Relaxed point defects in Er6PtI10 (P-1)

Each is one defect in a periodic cell, named by the atoms that it adds and removes. Nearby atoms may have rearranged, and its site needn't be the most stable one. Unless it was free, the lattice is the bulk crystal's, which may come from another functional.

One interstitial Pt atom (Er18I30Pt4, charge -1, atomic moments summing to 0.8 μB), loosely relaxed in r2SCAN+rVV10:
52
Lattice="-3.9069 -5.8828 -8.8411 -8.6938 -3.265 8.8475 -9.979 9.1614 0.0108" pbc="T T T"
I -10.171 0.685 -7.944
Er -14.89 2.126 -6.658
I -10.238 -2.728 -6.24
I -6.573 -4.632 -5.673
I -12.612 2.538 -4.603
I -16.194 0.588 -4.269
I -8.823 0.712 -4.107
I -12.428 -1.273 -3.099
I -4.784 -1.223 -3.128
I -8.779 -3.154 -2.572
I -11.201 5.891 -2.346
Er -14.066 1.18 -2.154
Er -6.489 1.167 -2.163
Er -17.275 -0.642 -1.659
I -12.59 -5.091 -1.586
I -7.615 3.964 -1.613
I -14.982 4.104 -1.619
Er -9.715 -0.579 -1.464
I -18.58 2.381 -1.532
Er -2.043 -0.569 -1.443
Er -6.506 -2.342 -0.807
I -11.353 2.021 -0.78
I -3.722 2.034 -0.804
Er -14.116 -2.382 -0.746
Er -8.833 6.824 -0.674
Pt -15.098 -0.009 -0.024
Pt -7.548 0.005 -0.013
Pt -22.492 0.044 0.07
Pt -17.881 0.313 0.709
Er -16.242 2.424 0.73
Er -13.544 -6.76 0.826
I -3.744 -2.004 0.803
Er -8.569 2.359 0.785
I -11.378 -1.978 0.852
Er -5.378 0.598 1.444
I -7.598 -4.018 1.542
Er -13.032 0.65 1.521
I -10.008 5.088 1.614
I -14.997 -4.047 1.674
Er -20.396 0.637 1.69
Er -8.626 -1.154 2.128
Er -16.252 -1.162 2.217
I -13.849 3.334 2.441
I -11.263 -5.779 2.523
I -10.254 1.269 3.144
I -17.528 1.445 3.549
I -6.321 -0.789 3.987
I -13.831 -0.707 4.154
I -9.837 -2.518 4.781
I -16.027 4.603 5.671
I -12.429 2.478 6.395
Er -7.465 -2.059 6.79

One interstitial I atom (Er18I31Pt3, charge -1), relaxed in r2SCAN+rVV10:
52
Lattice="-3.9069 -5.8828 -8.8411 -8.6938 -3.265 8.8475 -9.979 9.1614 0.0108" pbc="T T T"
Pt -13.821 3.26 -8.732
Er -14.949 2.056 -6.631
I -10.225 -2.665 -6.393
I -6.63 -4.721 -5.666
I -12.787 2.685 -4.593
I -16.327 0.649 -4.064
I -7.806 -1.652 -3.77
I -9.211 1.595 -3.828
I -12.422 -1.31 -3.114
I -4.467 -1.299 -3.015
Er -6.603 0.931 -2.29
I -11.139 5.778 -2.341
Er -14.035 1.122 -2.084
I -12.88 -5.217 -1.621
I -15.16 4.013 -1.65
Er -9.697 -0.709 -1.549
I -9.38 -3.765 -1.439
Er -17.209 -0.668 -1.379
Er -2.048 -0.653 -1.381
I -7.379 4.063 -1.446
Er -6.665 -2.435 -0.93
I -3.785 1.95 -0.793
Er -14.05 -2.365 -0.67
I -18.772 1.902 -0.734
I -11.354 1.989 -0.722
Er -8.877 6.766 -0.663
Pt -7.575 -0.067 -0.009
Pt -15.081 -0.002 0.102
Er -8.575 2.298 0.743
Er -13.657 -6.83 0.85
I -3.773 -2.077 0.848
Er -16.05 2.411 0.814
I -18.82 -2.026 1.004
I -11.417 -1.953 1.015
Er -5.413 0.533 1.44
Er -20.42 0.647 1.605
Er -12.934 0.631 1.586
I -15.078 -4.013 1.667
I -9.918 5.093 1.719
I -7.248 -3.969 1.78
Er -8.579 -1.205 2.169
Er -16.168 -1.081 2.302
I -11.321 -5.778 2.433
I -13.737 3.339 2.519
I -10.193 1.242 3.204
I -17.72 1.484 3.172
I -13.832 -0.715 4.24
I -6.306 -0.646 4.196
I -9.852 -2.63 4.762
I -15.971 4.598 5.772
I -12.432 2.55 6.456
Er -7.609 -2.115 6.764

Er in place of one Pt atom (Er19I30Pt2, charge +1, atomic moments summing to 1.7 μB), loosely relaxed in r2SCAN+rVV10:
51
Lattice="-3.9069 -5.8828 -8.8411 -8.6938 -3.265 8.8475 -9.979 9.1614 0.0108" pbc="T T T"
Er -14.769 2.105 -6.762
I -10.121 -2.582 -6.401
I -6.455 -4.647 -5.801
I -12.637 2.414 -4.577
I -16.343 0.742 -4.114
I -8.787 0.682 -4.14
I -12.423 -1.269 -3.126
I -4.807 -1.299 -3.125
I -11.477 5.772 -2.681
I -8.785 -3.349 -2.448
Er -6.434 1.084 -2.205
Er -14.076 1.147 -2.106
I -12.675 -4.974 -1.66
I -15.132 4.017 -1.61
I -7.412 3.966 -1.578
Er -9.654 -0.643 -1.492
Er -1.935 -0.61 -1.509
Er -17.285 -0.543 -1.414
I -3.633 1.984 -0.898
Er -9.268 6.219 -0.897
Er -6.474 -2.396 -0.776
Er -14.142 -2.333 -0.771
I -11.28 2.003 -0.811
I -19.098 1.991 -0.584
Er -21.577 -0.102 -0.235
Pt -7.486 -0.024 -0.027
Pt -15.126 0.022 0.052
Er -13.486 -6.853 0.675
I -11.331 -1.967 0.779
I -3.636 -2.001 0.766
Er -8.514 2.306 0.806
Er -16.09 2.4 0.815
I -19.09 -1.776 0.959
Er -5.3 0.631 1.393
Er -12.944 0.631 1.506
I -15.09 -4.064 1.569
I -7.465 -4.025 1.67
I -10.014 4.989 1.704
Er -8.554 -1.158 2.121
Er -16.142 -1.198 2.179
Er -20.281 1.025 2.264
I -11.456 -5.524 2.437
I -13.789 3.33 2.5
I -10.199 1.238 3.177
I -17.476 1.361 3.396
I -13.803 -0.746 4.126
I -6.151 -0.674 4.05
I -10.11 -2.586 4.541
I -16.237 4.725 5.944
Er -7.908 -1.758 6.233
I -12.571 2.641 6.415

Er in place of one Pt atom (Er19I30Pt2, charge +3), loosely relaxed in r2SCAN+rVV10:
51
Lattice="-3.9069 -5.8828 -8.8411 -8.6938 -3.265 8.8475 -9.979 9.1614 0.0108" pbc="T T T"
I -10.026 -2.697 -6.352
Er -14.832 1.56 -6.126
I -6.16 -4.648 -6.033
I -12.59 2.562 -4.581
I -8.817 0.726 -4.107
I -16.553 0.875 -3.883
I -5.229 -1.4 -3.41
I -12.415 -1.224 -3.176
Er -2.314 -1.284 -2.694
I -8.801 -3.384 -2.478
I -11.028 5.381 -2.306
Er -6.475 1.187 -2.179
Er -14.005 1.171 -2.049
I -12.584 -5.001 -1.741
I -15.076 4.036 -1.574
Er -9.666 -0.692 -1.502
I -7.414 4.05 -1.526
Er -17.326 -0.665 -1.356
I -3.58 1.79 -0.99
Er -6.532 -2.447 -0.779
Er -14.099 -2.321 -0.837
I -11.246 1.908 -0.74
I -18.928 2.046 -0.682
Er -9.057 6.987 -0.696
Pt -7.47 -0.054 -0.038
Pt -15.118 0.014 0.057
Er -1.084 0.249 0.096
I -3.405 -1.953 0.549
Er -8.418 2.315 0.775
I -11.344 -2.096 0.857
I -18.992 -1.995 0.927
Er -16.104 2.411 0.862
Er -13.08 -5.77 1.029
Er -5.277 0.544 1.404
Er -20.675 0.579 1.44
I -15.355 -4.002 1.506
Er -12.929 0.632 1.533
I -9.873 4.989 1.618
I -7.471 -4.027 1.675
Er -8.519 -1.167 2.133
Er -16.188 -1.094 2.223
I -13.771 3.346 2.48
I -10.977 -5.766 2.97
I -10.163 1.275 3.112
I -17.809 1.258 3.156
I -13.827 -0.741 4.116
I -6.226 -0.747 4.106
I -9.923 -2.255 4.706
I -16.095 4.616 5.755
I -12.47 2.625 6.333
Er -7.641 -2.109 6.749

Er in place of one Pt atom (Er19I30Pt2, charge -1), loosely relaxed in r2SCAN+rVV10:
51
Lattice="-3.9069 -5.8828 -8.8411 -8.6938 -3.265 8.8475 -9.979 9.1614 0.0108" pbc="T T T"
I -10.209 -2.543 -6.376
Er -14.975 2.325 -6.147
I -6.693 -4.45 -5.583
I -12.527 2.639 -4.508
I -8.76 0.67 -4.128
I -16.343 0.66 -4.043
I -5.001 -1.344 -3.318
I -12.367 -1.298 -3.128
I -8.817 -3.341 -2.354
I -11.197 6.101 -2.3
Er -6.415 1.111 -2.169
Er -13.997 1.136 -2.125
Er -2.521 -0.305 -1.827
I -7.54 3.94 -1.775
I -12.671 -5.213 -1.592
I -15.086 4.022 -1.584
Er -9.647 -0.62 -1.466
Er -17.218 -0.625 -1.399
Er -8.497 6.671 -0.95
I -18.885 1.95 -0.779
I -11.259 2.047 -0.819
I -3.863 2.22 -0.79
Er -14.027 -2.399 -0.743
Er -6.456 -2.353 -0.736
Pt -15.04 -0.013 0.039
Pt -7.497 0.017 0.002
Er -10.464 8.305 -0.007
Er -13.663 -7.052 0.717
I -3.594 -1.865 0.746
Er -8.532 2.394 0.724
I -11.281 -2.018 0.828
Er -16.125 2.334 0.804
I -18.741 -2.096 0.901
Er -20.623 0.43 1.41
Er -12.886 0.635 1.483
Er -5.357 0.639 1.502
I -9.932 5.345 1.508
I -14.974 -4.03 1.636
I -7.483 -4.02 1.642
Er -16.066 -1.17 2.207
Er -8.545 -1.113 2.168
I -11.379 -5.984 2.405
I -13.752 3.349 2.395
I -10.182 1.359 3.123
I -17.785 1.234 3.152
I -13.735 -0.709 4.145
I -6.289 -0.682 4.157
I -9.956 -2.497 4.566
I -15.89 4.668 5.557
I -12.416 2.595 6.375
Er -7.782 -2.302 6.795

Er in place of one Pt atom (Er19I30Pt2, charge -3), loosely relaxed in r2SCAN+rVV10:
51
Lattice="-3.9069 -5.8828 -8.8411 -8.6938 -3.265 8.8475 -9.979 9.1614 0.0108" pbc="T T T"
I -10.219 -2.565 -6.343
Er -14.99 2.315 -6.163
I -6.686 -4.453 -5.575
I -12.507 2.539 -4.552
I -8.726 0.686 -4.096
I -16.413 0.702 -4.006
I -5.024 -1.307 -3.361
I -12.384 -1.306 -3.14
I -8.775 -3.331 -2.34
I -11.188 6.09 -2.297
Er -14.055 1.124 -2.154
Er -6.358 1.136 -2.153
Er -2.575 -0.317 -1.782
I -7.517 3.954 -1.76
I -12.676 -5.191 -1.591
I -15.04 4.045 -1.58
Er -9.621 -0.629 -1.464
Er -17.37 -0.602 -1.34
Er -14.071 -2.376 -0.764
I -11.269 2.022 -0.838
I -18.89 2.07 -0.777
Er -6.362 -2.294 -0.726
I -3.842 2.229 -0.741
Pt -15.074 -0.007 0.034
Pt -7.497 0.035 0.009
Er -10.467 8.25 -0.029
Er -13.629 -7.099 0.708
Er -8.542 2.392 0.721
I -11.288 -2.015 0.816
I -3.617 -1.885 0.804
Er -16.145 2.339 0.787
I -18.701 -2.181 0.999
Er -20.605 0.39 1.339
Er -12.901 0.623 1.461
Er -5.341 0.633 1.502
I -9.926 5.307 1.479
I -14.958 -4.019 1.624
I -7.474 -4.016 1.612
Er -16.08 -1.171 2.213
Er -8.53 -1.137 2.162
I -11.356 -5.995 2.406
I -13.735 3.35 2.362
I -10.187 1.336 3.126
I -17.784 1.245 3.151
I -13.74 -0.68 4.133
I -6.299 -0.646 4.166
I -9.943 -2.53 4.581
I -15.92 4.65 5.451
I -12.467 2.619 6.377
Er -7.758 -2.324 6.827
Er -17.107 3.482 7.911

Er in place of one Pt atom (Er19I30Pt2, charge +2, atomic moments summing to 2.5 μB), relaxed in r2SCAN+rVV10:
51
Lattice="-3.9069 -5.8828 -8.8411 -8.6938 -3.265 8.8475 -9.979 9.1614 0.0108" pbc="T T T"
Er -14.815 2.095 -6.767
I -10.115 -2.602 -6.379
I -6.451 -4.644 -5.792
I -12.662 2.351 -4.6
I -8.792 0.706 -4.131
I -16.36 0.751 -4.115
I -4.779 -1.304 -3.157
I -12.43 -1.268 -3.126
I -11.55 5.78 -2.79
I -8.791 -3.345 -2.47
Er -6.425 1.065 -2.222
Er -14.086 1.148 -2.107
I -12.685 -4.966 -1.63
I -15.128 4.023 -1.631
Er -9.661 -0.641 -1.506
Er -1.973 -0.598 -1.5
I -7.299 3.977 -1.538
Er -17.315 -0.544 -1.4
I -3.616 1.995 -0.926
Er -9.373 5.982 -0.92
Er -6.48 -2.398 -0.811
Er -14.15 -2.324 -0.765
I -11.268 2.027 -0.823
I -19.144 1.985 -0.553
Er -21.496 -0.171 -0.215
Pt -7.486 -0.022 -0.034
Pt -15.132 0.032 0.054
Er -13.5 -6.882 0.684
I -3.64 -2.017 0.738
I -11.329 -1.952 0.784
Er -8.509 2.307 0.82
Er -16.066 2.425 0.814
I -19.07 -1.749 1.028
Er -5.284 0.645 1.363
Er -12.935 0.652 1.51
I -15.113 -4.071 1.561
I -7.469 -4.022 1.641
I -10.026 4.976 1.764
Er -8.56 -1.168 2.103
Er -16.119 -1.187 2.197
I -11.481 -5.447 2.401
Er -20.266 1.12 2.462
I -13.78 3.352 2.503
I -10.179 1.233 3.187
I -17.419 1.387 3.423
I -6.082 -0.731 3.987
I -13.775 -0.736 4.135
I -10.086 -2.592 4.554
I -16.358 4.674 5.952
Er -7.85 -1.649 6.168
I -12.569 2.662 6.404

Er in place of one Pt atom (Er19I30Pt2, charge -2, atomic moments summing to 0.6 μB), relaxed in r2SCAN+rVV10:
51
Lattice="-3.9069 -5.8828 -8.8411 -8.6938 -3.265 8.8475 -9.979 9.1614 0.0108" pbc="T T T"
I -10.213 -2.549 -6.364
Er -14.989 2.333 -6.154
I -6.699 -4.444 -5.577
I -12.517 2.593 -4.528
I -8.74 0.672 -4.119
I -16.377 0.672 -4.028
I -5.024 -1.35 -3.335
I -12.367 -1.299 -3.128
I -8.802 -3.342 -2.33
I -11.205 6.102 -2.298
Er -6.378 1.119 -2.163
Er -14.022 1.134 -2.144
Er -2.561 -0.292 -1.811
I -7.534 3.946 -1.777
I -12.669 -5.203 -1.59
I -15.069 4.026 -1.577
Er -9.631 -0.623 -1.465
Er -17.271 -0.616 -1.379
Er -8.471 6.711 -0.946
I -18.882 1.992 -0.778
I -11.263 2.034 -0.826
I -3.857 2.237 -0.756
Er -14.035 -2.39 -0.747
Er -6.409 -2.328 -0.728
Pt -15.052 -0.012 0.034
Pt -7.494 0.025 0.004
Er -10.478 8.279 -0.018
Er -13.651 -7.076 0.717
Er -8.533 2.397 0.714
I -11.281 -2.012 0.824
I -3.616 -1.875 0.772
Er -16.133 2.331 0.799
I -18.722 -2.126 0.938
Er -20.628 0.411 1.379
Er -12.892 0.629 1.474
Er -5.349 0.64 1.502
I -9.932 5.325 1.49
I -14.962 -4.028 1.631
I -7.481 -4.021 1.628
Er -16.065 -1.173 2.209
Er -8.536 -1.121 2.166
I -11.366 -5.988 2.402
I -13.75 3.345 2.386
I -10.181 1.354 3.117
I -17.784 1.234 3.15
I -13.73 -0.703 4.138
I -6.291 -0.665 4.158
I -9.944 -2.508 4.572
I -15.898 4.664 5.509
I -12.428 2.604 6.382
Er -7.774 -2.313 6.814

Er in place of one I atom (Er19I29Pt3, charge +2), relaxed in r2SCAN+rVV10:
51
Lattice="-3.9069 -5.8828 -8.8411 -8.6938 -3.265 8.8475 -9.979 9.1614 0.0108" pbc="T T T"
Er -14.966 2.17 -6.644
I -10.175 -2.555 -6.365
I -6.628 -4.558 -5.665
I -12.703 2.765 -4.674
I -8.803 0.649 -4.137
I -16.316 0.745 -4.108
I -12.391 -1.155 -3.225
I -4.921 -1.257 -3.148
I -8.903 -3.307 -2.451
I -11.291 5.914 -2.465
Er -14.009 1.237 -2.154
Er -6.577 1.176 -2.169
I -12.483 -5.051 -1.585
I -15.193 4.082 -1.573
I -7.587 4.052 -1.623
Er -17.124 -0.68 -1.472
Er -2.199 -0.584 -1.477
Er -9.874 -0.512 -1.375
Er -6.522 -2.296 -0.765
I -18.827 2.071 -0.798
I -3.838 2.051 -0.82
I -11.327 2.18 -0.801
Er -8.99 6.81 -0.76
Er -13.853 -2.236 -0.724
Pt -15.019 0.032 0.025
Pt -7.608 0.051 0.012
Er -10.294 -3.752 0.198
Er -13.712 -6.803 0.76
I -18.818 -2.02 0.841
I -3.824 -2.011 0.843
Er -16.042 2.344 0.836
Er -8.593 2.467 0.803
Er -20.423 0.592 1.478
Er -12.852 0.593 1.496
Er -5.428 0.641 1.51
I -14.917 -3.991 1.604
I -7.568 -4.004 1.685
I -9.96 5.198 1.663
Er -16.081 -1.162 2.19
Er -8.708 -1.004 2.17
I -11.277 -5.661 2.391
I -13.767 3.323 2.472
I -17.751 1.267 3.178
I -10.237 1.381 3.198
I -6.28 -0.785 4.105
I -13.818 -0.671 4.176
I -10.027 -2.43 4.738
I -15.963 4.578 5.712
I -12.27 2.56 6.438
Er -7.636 -2.182 6.638
Pt -8.718 -3.238 8.843

Er in place of one I atom (Er19I29Pt3, charge +4), relaxed in r2SCAN+rVV10:
51
Lattice="-3.9069 -5.8828 -8.8411 -8.6938 -3.265 8.8475 -9.979 9.1614 0.0108" pbc="T T T"
Pt -13.896 3.273 -8.798
Er -14.953 2.075 -6.638
I -10.194 -2.535 -6.332
I -6.429 -4.527 -5.463
I -12.597 2.541 -4.593
Er -3.679 -3.816 -4.403
I -8.827 0.621 -4.094
I -16.311 0.777 -4.048
I -12.37 -1.382 -3.12
I -4.9 -1.373 -3.137
I -8.744 -3.371 -2.387
I -11.524 5.708 -2.331
Er -13.99 0.946 -2.068
Er -6.627 1.268 -2.095
I -12.592 -5.138 -1.617
I -7.707 4.058 -1.601
Er -17.238 -0.681 -1.445
Er -9.728 -0.659 -1.428
Er -2.198 -0.56 -1.4
I -18.782 2.03 -0.824
I -11.347 1.982 -0.773
I -3.805 2.03 -0.773
Er -14.065 -2.429 -0.718
Er -8.934 6.791 -0.7
Er -6.609 -2.322 -0.63
Pt -15.099 -0.062 0.101
Pt -7.586 0.034 0.067
Er -13.648 -6.763 0.681
I -18.851 -2.101 0.894
I -11.332 -2.027 0.905
I -3.807 -1.974 0.901
Er -8.634 2.392 0.873
Er -16.164 2.243 0.992
Er -20.336 0.56 1.393
Er -12.927 0.611 1.597
Er -5.474 0.674 1.551
I -15.006 -4.096 1.698
I -7.453 -4.051 1.69
I -10.022 5.15 1.676
Er -8.636 -1.117 2.247
I -11.113 -5.667 2.294
Er -16.123 -1.226 2.271
I -13.806 3.346 2.43
I -17.833 1.188 3.289
I -10.262 1.279 3.258
I -13.828 -0.756 4.231
I -6.275 -0.701 4.185
I -9.972 -2.647 4.765
I -16.05 4.568 5.719
I -12.457 2.535 6.44
Er -7.636 -2.132 6.653

Er in place of one I atom (Er19I29Pt3, charge -2, atomic moments summing to 1.3 μB), relaxed in r2SCAN+rVV10:
51
Lattice="-3.9069 -5.8828 -8.8411 -8.6938 -3.265 8.8475 -9.979 9.1614 0.0108" pbc="T T T"
Er -14.959 2.225 -6.673
I -10.228 -2.529 -6.43
I -6.62 -4.534 -5.704
I -12.678 2.743 -4.697
I -8.775 0.675 -4.197
I -16.292 0.783 -4.084
I -12.414 -1.136 -3.263
I -4.94 -1.275 -3.102
I -8.904 -3.326 -2.612
I -11.257 5.947 -2.46
Er -6.626 1.143 -2.163
Er -13.961 1.246 -2.122
I -12.6 -5.044 -1.697
I -15.158 4.098 -1.563
I -7.604 4.086 -1.604
Er -2.206 -0.551 -1.458
Er -17.075 -0.618 -1.399
Er -10.033 -0.786 -1.105
I -11.322 2.226 -0.893
I -3.836 2.04 -0.799
I -18.8 2.171 -0.818
Er -8.949 6.848 -0.752
Er -6.758 -2.322 -0.699
Er -13.706 -2.238 -0.68
Pt -7.637 0.074 0.015
Er -10.205 -4.021 0.094
Pt -14.944 0.045 0.056
Er -13.62 -6.761 0.735
I -3.829 -1.96 0.85
Er -15.975 2.371 0.85
Er -8.681 2.363 0.775
I -18.808 -1.949 0.865
Er -20.448 0.729 1.439
Er -12.682 0.563 1.458
Er -5.519 0.611 1.503
I -14.881 -3.989 1.615
I -9.97 5.227 1.649
I -7.489 -4.095 1.736
Er -8.998 -1.243 1.957
Er -16.008 -1.147 2.207
I -11.295 -5.652 2.526
I -13.686 3.321 2.488
I -17.721 1.28 3.173
I -10.194 1.364 3.27
I -6.448 -0.769 4.073
I -13.775 -0.646 4.188
I -10.03 -2.51 4.749
I -15.917 4.652 5.744
I -12.265 2.615 6.507
Er -7.658 -2.084 6.659
Pt -8.704 -3.235 8.819

Er in place of one I atom (Er19I29Pt3, charge -4), loosely relaxed in r2SCAN+rVV10:
51
Lattice="-3.9069 -5.8828 -8.8411 -8.6938 -3.265 8.8475 -9.979 9.1614 0.0108" pbc="T T T"
Er -14.944 2.149 -6.691
I -10.219 -2.576 -6.457
I -6.615 -4.595 -5.695
I -12.635 2.656 -4.738
I -8.63 0.672 -4.332
I -16.273 0.724 -4.171
I -12.31 -1.173 -3.245
I -4.886 -1.355 -3.107
I -8.918 -3.312 -2.474
I -11.254 5.887 -2.473
Er -6.631 1.045 -2.157
Er -13.947 1.227 -2.188
I -7.564 4.021 -1.651
I -12.62 -5.107 -1.592
I -15.139 4.088 -1.62
Er -17.201 -0.594 -1.462
Er -2.183 -0.603 -1.432
I -11.262 2.104 -0.941
I -3.832 2.01 -0.823
I -18.778 2.074 -0.802
Er -8.923 6.819 -0.78
Er -6.713 -2.405 -0.712
Er -13.866 -2.146 -0.721
Er -10.219 -1.066 -0.711
Pt -15.088 0.154 -0.093
Pt -7.636 -0.038 0.018
Er -13.628 -6.808 0.737
I -18.797 -2.013 0.833
I -3.812 -2.028 0.844
Er -8.688 2.285 0.75
Er -15.977 2.435 0.875
Er -12.735 0.451 1.346
Er -20.378 0.604 1.426
Er -5.484 0.575 1.447
I -14.881 -4.085 1.594
I -9.946 5.171 1.592
I -7.338 -4.046 1.793
Er -11.878 -2.677 1.948
Er -15.877 -1.137 2.089
Er -8.787 -1.092 2.2
I -11.232 -5.753 2.389
I -13.636 3.281 2.465
I -17.698 1.253 3.166
I -10.158 1.49 3.318
I -13.558 -0.873 4.138
I -6.312 -0.685 4.179
I -10.019 -2.587 4.719
I -15.993 4.621 5.672
I -12.41 2.584 6.462
Er -7.616 -2.088 6.684
Pt -18.662 5.894 8.84

Er in place of one I atom (Er19I29Pt3, charge +3, atomic moments summing to 0.6 μB), relaxed in r2SCAN+rVV10:
51
Lattice="-3.9069 -5.8828 -8.8411 -8.6938 -3.265 8.8475 -9.979 9.1614 0.0108" pbc="T T T"
Er -14.936 2.092 -6.652
I -10.189 -2.544 -6.334
I -6.428 -4.558 -5.444
I -12.603 2.468 -4.59
Er -3.624 -3.842 -4.394
I -8.812 0.621 -4.096
I -16.31 0.744 -4.058
I -12.376 -1.373 -3.109
I -4.896 -1.37 -3.134
I -8.76 -3.368 -2.371
I -11.485 5.708 -2.309
Er -14.003 0.983 -2.083
Er -6.608 1.254 -2.091
I -12.629 -5.148 -1.611
I -7.681 4.048 -1.597
Er -17.264 -0.662 -1.436
Er -9.722 -0.65 -1.424
Er -2.2 -0.562 -1.415
I -18.798 2.019 -0.795
I -11.343 1.982 -0.77
I -3.804 2.032 -0.772
Er -14.071 -2.428 -0.726
Er -8.918 6.796 -0.701
Er -6.597 -2.314 -0.639
Pt -10.001 9.133 0.008
Pt -15.099 -0.058 0.085
Pt -7.58 0.034 0.07
Er -13.615 -6.806 0.743
I -18.855 -2.072 0.896
I -11.337 -2.006 0.895
I -3.812 -1.983 0.895
Er -8.627 2.392 0.866
Er -16.17 2.235 0.98
Er -20.445 0.589 1.484
Er -5.454 0.668 1.539
Er -12.937 0.616 1.585
I -15.003 -4.086 1.693
I -7.442 -4.05 1.677
I -10.028 5.135 1.661
Er -8.635 -1.117 2.246
I -11.116 -5.63 2.278
Er -16.129 -1.218 2.252
I -13.81 3.348 2.427
I -10.267 1.286 3.249
I -17.836 1.189 3.288
I -13.835 -0.749 4.223
I -6.279 -0.693 4.177
I -9.962 -2.636 4.746
I -16.032 4.58 5.706
I -12.466 2.55 6.434
Er -7.638 -2.128 6.671

Er in place of one I atom (Er19I29Pt3, charge +1, atomic moments summing to 0.8 μB), relaxed in r2SCAN+rVV10:
51
Lattice="-3.9069 -5.8828 -8.8411 -8.6938 -3.265 8.8475 -9.979 9.1614 0.0108" pbc="T T T"
Er -14.965 2.168 -6.651
I -10.184 -2.56 -6.376
I -6.634 -4.562 -5.676
I -12.706 2.762 -4.679
I -8.793 0.657 -4.153
I -16.321 0.752 -4.112
I -12.403 -1.133 -3.258
I -4.909 -1.253 -3.148
I -11.285 5.917 -2.464
I -8.919 -3.306 -2.422
Er -6.581 1.177 -2.16
Er -14.015 1.234 -2.148
I -12.476 -5.03 -1.553
I -15.182 4.083 -1.591
I -7.59 4.065 -1.623
Er -17.114 -0.667 -1.464
Er -2.195 -0.58 -1.468
Er -9.887 -0.514 -1.381
Er -6.529 -2.294 -0.755
I -3.825 2.05 -0.812
I -18.817 2.055 -0.802
I -11.328 2.197 -0.828
Er -8.985 6.816 -0.756
Er -13.83 -2.244 -0.743
Pt -12.62 -9.117 0.004
Pt -15.008 0.031 0.023
Pt -7.626 0.026 0.01
Er -10.283 -3.65 0.31
Er -13.699 -6.796 0.76
I -18.819 -2.016 0.838
I -3.818 -2.009 0.843
Er -16.031 2.351 0.828
Er -8.599 2.42 0.783
Er -20.422 0.602 1.474
Er -12.814 0.559 1.466
Er -5.466 0.62 1.491
I -14.9 -3.992 1.612
I -7.522 -4.017 1.673
I -9.96 5.194 1.655
Er -16.064 -1.163 2.175
Er -8.796 -1.091 2.155
I -11.274 -5.681 2.42
I -13.744 3.306 2.459
I -17.744 1.263 3.173
I -10.234 1.377 3.203
I -6.328 -0.761 4.111
I -13.817 -0.664 4.171
I -10.035 -2.455 4.758
I -15.968 4.602 5.722
I -12.283 2.561 6.448
Er -7.647 -2.152 6.643

Er in place of one I atom (Er19I29Pt3, charge -1, atomic moments summing to 2 μB), relaxed in r2SCAN+rVV10:
51
Lattice="-3.9069 -5.8828 -8.8411 -8.6938 -3.265 8.8475 -9.979 9.1614 0.0108" pbc="T T T"
Er -14.978 2.193 -6.676
I -10.216 -2.538 -6.424
I -6.639 -4.558 -5.703
I -12.703 2.742 -4.699
I -8.789 0.67 -4.173
I -16.305 0.777 -4.081
I -12.416 -1.132 -3.265
I -4.916 -1.27 -3.131
I -8.877 -3.305 -2.563
I -11.27 5.935 -2.475
Er -6.619 1.141 -2.159
Er -13.968 1.246 -2.12
I -12.551 -5.058 -1.647
I -15.163 4.091 -1.578
I -7.603 4.07 -1.608
Er -2.204 -0.568 -1.457
Er -17.067 -0.646 -1.42
Er -10.02 -0.679 -1.181
I -11.329 2.258 -0.883
I -3.839 2.034 -0.804
I -18.825 2.141 -0.791
Er -8.97 6.83 -0.758
Er -6.657 -2.314 -0.744
Er -13.711 -2.233 -0.679
Pt -7.646 0.039 0.016
Er -10.222 -3.872 0.133
Pt -14.953 0.042 0.054
Er -13.659 -6.769 0.739
I -3.837 -1.986 0.846
Er -15.987 2.367 0.845
Er -8.664 2.367 0.778
I -18.803 -1.973 0.851
Er -12.7 0.573 1.462
Er -5.512 0.61 1.495
Er -20.439 0.659 1.465
I -14.875 -3.984 1.628
I -7.493 -4.039 1.692
I -9.966 5.212 1.65
Er -8.969 -1.173 2.036
Er -16.016 -1.149 2.209
I -11.28 -5.684 2.461
I -13.703 3.323 2.485
I -17.724 1.278 3.175
I -10.2 1.398 3.281
I -6.433 -0.757 4.085
I -13.781 -0.643 4.189
I -10.051 -2.493 4.756
I -15.927 4.629 5.735
I -12.247 2.591 6.51
Er -7.666 -2.134 6.636
Pt -8.704 -3.236 8.833

Er in place of one I atom (Er19I29Pt3, charge -3, atomic moments summing to 1.8 μB), loosely relaxed in r2SCAN+rVV10:
51
Lattice="-3.9069 -5.8828 -8.8411 -8.6938 -3.265 8.8475 -9.979 9.1614 0.0108" pbc="T T T"
Er -14.922 2.24 -6.665
I -10.239 -2.562 -6.442
I -6.615 -4.53 -5.719
I -12.673 2.766 -4.694
I -8.788 0.69 -4.18
I -16.274 0.765 -4.099
I -12.437 -1.147 -3.263
I -4.941 -1.296 -3.075
I -8.964 -3.274 -2.685
I -11.221 5.958 -2.445
Er -6.628 1.107 -2.149
Er -13.975 1.233 -2.118
I -12.663 -5.033 -1.728
I -15.144 4.111 -1.56
I -7.598 4.07 -1.599
Er -2.175 -0.539 -1.452
Er -17.15 -0.565 -1.346
Er -10.065 -0.826 -1.101
I -11.323 2.215 -0.9
I -18.701 2.255 -0.885
I -3.838 2.027 -0.796
Er -6.836 -2.401 -0.696
Er -13.718 -2.249 -0.654
Er -8.9 6.906 -0.748
Pt -12.608 -9.09 -0.009
Er -10.171 -4.179 0.038
Pt -7.661 0.032 0.014
Pt -14.955 0.051 0.069
Er -13.574 -6.704 0.736
I -3.808 -1.957 0.846
Er -8.689 2.333 0.76
Er -15.989 2.381 0.848
I -18.797 -2.004 0.908
Er -20.366 0.782 1.354
Er -12.687 0.557 1.454
Er -5.532 0.572 1.486
I -14.942 -3.988 1.632
I -9.956 5.229 1.619
I -7.496 -4.102 1.801
Er -9.023 -1.279 1.95
Er -16.022 -1.133 2.213
I -11.31 -5.655 2.544
I -13.682 3.323 2.481
I -17.725 1.292 3.179
I -10.198 1.356 3.264
I -6.446 -0.752 4.07
I -13.78 -0.648 4.199
I -10.006 -2.505 4.771
I -15.906 4.668 5.724
I -12.292 2.658 6.516
Er -7.587 -2.018 6.718
